Relaxed structures: Fm-3m Pt(110) on Pm-3n Mo3Ga(110)

3 cells of Pt(110) on 1 of Mo3Ga(110), with [1-1-2] along [001]; the film is strained by +2.4% and +2.4% in the plane and −2.3% along its normal. The learned potential PET-MAD placed the film on the substrate, for up to three pairs of terminations. DFT then relaxed up to 6 Å on each side of the interface, with the rest of the substrate held and the rest of the film rigid, and the same atoms of each slab alone.

The interface (Ga8Mo24Pt27), relaxed in r2SCAN+rVV10:
59
Lattice="4.9352 0 0 0 6.9794 0 0 0 38.4" pbc="T T F"
Ga 2.467 3.519 6.757
Ga 0.009 6.951 6.754
Mo 4.933 4.271 7.545
Mo 2.474 6.199 7.55
Mo 1.235 1.746 8.45
Mo 3.706 1.745 8.449
Mo 2.47 4.431 9.258
Mo 0.003 6.039 9.254
Ga 2.471 0.002 10.146
Ga 0.003 3.489 10.146
Mo 0.001 0.881 10.995
Mo 2.47 2.61 10.997
Mo 1.234 5.234 11.867
Mo 3.701 5.234 11.867
Mo 2.468 0.872 12.739
Mo 0 2.617 12.739
Ga 0 0 13.612
Ga 2.468 3.49 13.612
Mo 0.004 4.365 14.485
Mo 2.475 6.109 14.482
Mo 1.239 1.755 15.348
Mo 3.705 1.739 15.363
Mo 2.473 4.361 16.235
Mo 0.007 6.117 16.217
Ga 2.43 0.022 17.076
Ga 4.933 3.451 17.096
Mo 4.928 0.9 18.037
Mo 2.417 2.578 18.024
Mo 3.849 5.319 18.604
Mo 1.356 5.105 18.902
Mo 2.505 0.494 19.737
Mo 4.373 2.845 19.765
Pt 0.059 0.237 20.723
Pt 1.821 2.868 20.801
Pt 3.173 5.15 21.062
Pt 2.459 0.502 22.322
Pt 4.194 2.709 22.322
Pt 0.778 5.074 22.316
Pt 0.025 0.438 23.67
Pt 1.7 2.783 23.685
Pt 3.322 5.097 23.735
Pt 0.87 5.104 25.044
Pt 2.507 0.455 25.054
Pt 4.166 2.766 25.055
Pt 0.047 0.449 26.433
Pt 1.692 2.776 26.433
Pt 3.337 5.102 26.433
Pt 2.516 0.452 27.762
Pt 4.161 2.778 27.762
Pt 0.871 5.104 27.762
Pt 0.052 0.453 29.091
Pt 1.697 2.779 29.091
Pt 3.342 5.106 29.091
Pt 2.526 0.45 30.606
Pt 4.171 2.777 30.606
Pt 0.881 5.103 30.606
Pt 0.061 0.451 31.696
Pt 1.706 2.778 31.696
Pt 3.351 5.104 31.696

The strained slab of Fm-3m Pt(110) alone (Pt27), relaxed in r2SCAN+rVV10:
27
Lattice="4.9352 0 0 0 6.9794 0 0 0 24" pbc="T T F"
Pt 0.199 0.54 6.739
Pt 1.844 2.867 6.739
Pt 3.489 5.193 6.739
Pt 2.65 0.522 7.801
Pt 4.295 2.849 7.802
Pt 1.005 5.175 7.801
Pt 0.121 0.444 9.355
Pt 1.767 2.77 9.355
Pt 3.411 5.097 9.355
Pt 2.578 0.433 10.621
Pt 4.223 2.76 10.621
Pt 0.933 5.086 10.621
Pt 0.112 0.447 12.014
Pt 1.758 2.773 12.014
Pt 3.402 5.1 12.014
Pt 2.582 0.449 13.342
Pt 4.227 2.775 13.342
Pt 0.937 5.102 13.342
Pt 0.117 0.45 14.672
Pt 1.762 2.777 14.672
Pt 3.408 5.103 14.672
Pt 2.591 0.448 16.186
Pt 4.237 2.774 16.186
Pt 0.946 5.101 16.186
Pt 0.126 0.449 17.276
Pt 1.771 2.775 17.276
Pt 3.416 5.101 17.276

The interface (Ga8Mo24Pt27), relaxed in r2SCAN+rVV10:
59
Lattice="4.9352 0 0 0 6.9794 0 0 0 40.32" pbc="T T F"
Ga 0.004 6.944 7.443
Mo 0.009 4.324 8.34
Mo 2.47 6.276 8.311
Mo 1.218 1.7 9.218
Mo 3.719 1.7 9.213
Mo 2.466 4.39 9.837
Mo 0 6.036 9.977
Ga 0 3.481 10.876
Ga 2.469 6.954 10.897
Mo 0.001 0.882 11.735
Mo 2.468 2.626 11.701
Mo 1.235 5.224 12.597
Mo 3.698 5.224 12.599
Mo 2.468 0.872 13.458
Mo 0 2.617 13.458
Ga 0 0 14.331
Ga 2.468 3.49 14.331
Mo 0 4.362 15.203
Mo 2.468 6.107 15.203
Mo 1.232 1.749 16.067
Mo 3.7 1.749 16.067
Mo 4.934 6.087 16.939
Mo 2.468 4.372 16.957
Ga 2.467 0.012 17.8
Ga 0.002 3.502 17.831
Mo 4.929 0.891 18.63
Mo 2.473 2.627 18.718
Mo 1.262 5.252 19.543
Mo 3.682 5.241 19.55
Mo 2.405 0.881 20.433
Mo 0.069 2.57 20.398
Pt 4.892 0.026 21.23
Ga 2.564 3.42 21.351
Pt 0.156 4.373 22.12
Pt 2.385 5.957 22.139
Pt 1.318 1.766 22.897
Pt 2.954 3.894 23.729
Pt 4.622 6.481 23.739
Pt 3.778 1.691 24.917
Pt 0.489 3.982 24.898
Pt 2.128 6.407 24.888
Pt 1.298 1.699 26.177
Pt 2.934 4.013 26.334
Pt 4.578 6.35 26.323
Pt 3.759 1.699 27.652
Pt 0.469 4.026 27.652
Pt 2.114 6.352 27.652
Pt 1.294 1.701 28.981
Pt 2.939 4.028 28.981
Pt 4.584 6.354 28.981
Pt 3.764 1.703 30.311
Pt 0.474 4.029 30.311
Pt 2.119 6.356 30.311
Pt 1.303 1.7 31.825
Pt 2.948 4.026 31.825
Pt 4.593 6.353 31.825
Pt 3.773 1.701 32.915
Pt 0.483 4.027 32.915
Pt 2.128 6.354 32.915

The interface (Ga8Mo24Pt27), relaxed in r2SCAN+rVV10:
59
Lattice="4.9352 0 0 0 6.9794 0 0 0 38.4" pbc="T T F"
Mo 0.242 4.204 6.821
Mo 2.696 6.259 6.824
Mo 1.195 1.71 7.698
Mo 3.667 1.786 7.697
Mo 2.458 4.4 8.285
Mo 4.923 6.07 8.282
Ga 4.932 3.509 9.346
Ga 2.463 6.964 9.344
Mo 0 0.866 10.17
Mo 2.469 2.624 10.17
Mo 1.236 5.236 11.04
Mo 3.702 5.235 11.041
Mo 2.468 0.872 11.901
Mo 0 2.617 11.901
Ga 0 0 12.774
Ga 2.468 3.49 12.774
Mo 0 4.362 13.646
Mo 2.468 6.107 13.646
Mo 1.234 1.745 14.509
Mo 3.702 1.746 14.508
Mo 2.468 4.38 15.405
Mo 0.006 6.09 15.406
Ga 2.473 0.012 16.232
Ga 0.003 3.48 16.232
Mo 0.005 0.856 17.147
Mo 2.471 2.635 17.148
Mo 1.24 5.236 17.959
Mo 3.706 5.234 17.972
Mo 2.508 0.895 18.799
Mo 4.904 2.596 18.798
Ga 2.408 3.54 19.828
Ga 0.069 6.932 19.824
Pt 0.133 4.404 20.622
Pt 2.343 6.073 20.628
Pt 3.708 1.745 21.04
Pt 1.241 1.749 22.219
Pt 2.895 4.038 22.328
Pt 4.527 6.435 22.329
Pt 0.432 4.08 23.576
Pt 2.056 6.394 23.576
Pt 3.711 1.747 23.689
Pt 1.244 1.747 24.961
Pt 2.877 4.088 25.007
Pt 4.545 6.385 25.007
Pt 3.712 1.748 26.358
Pt 0.422 4.074 26.358
Pt 2.067 6.401 26.358
Pt 1.246 1.75 27.687
Pt 2.891 4.077 27.687
Pt 4.536 6.403 27.687
Pt 3.717 1.752 29.016
Pt 0.427 4.078 29.016
Pt 2.072 6.404 29.016
Pt 1.256 1.749 30.531
Pt 2.901 4.075 30.531
Pt 4.546 6.402 30.531
Pt 3.726 1.75 31.621
Pt 0.436 4.076 31.621
Pt 2.081 6.403 31.621
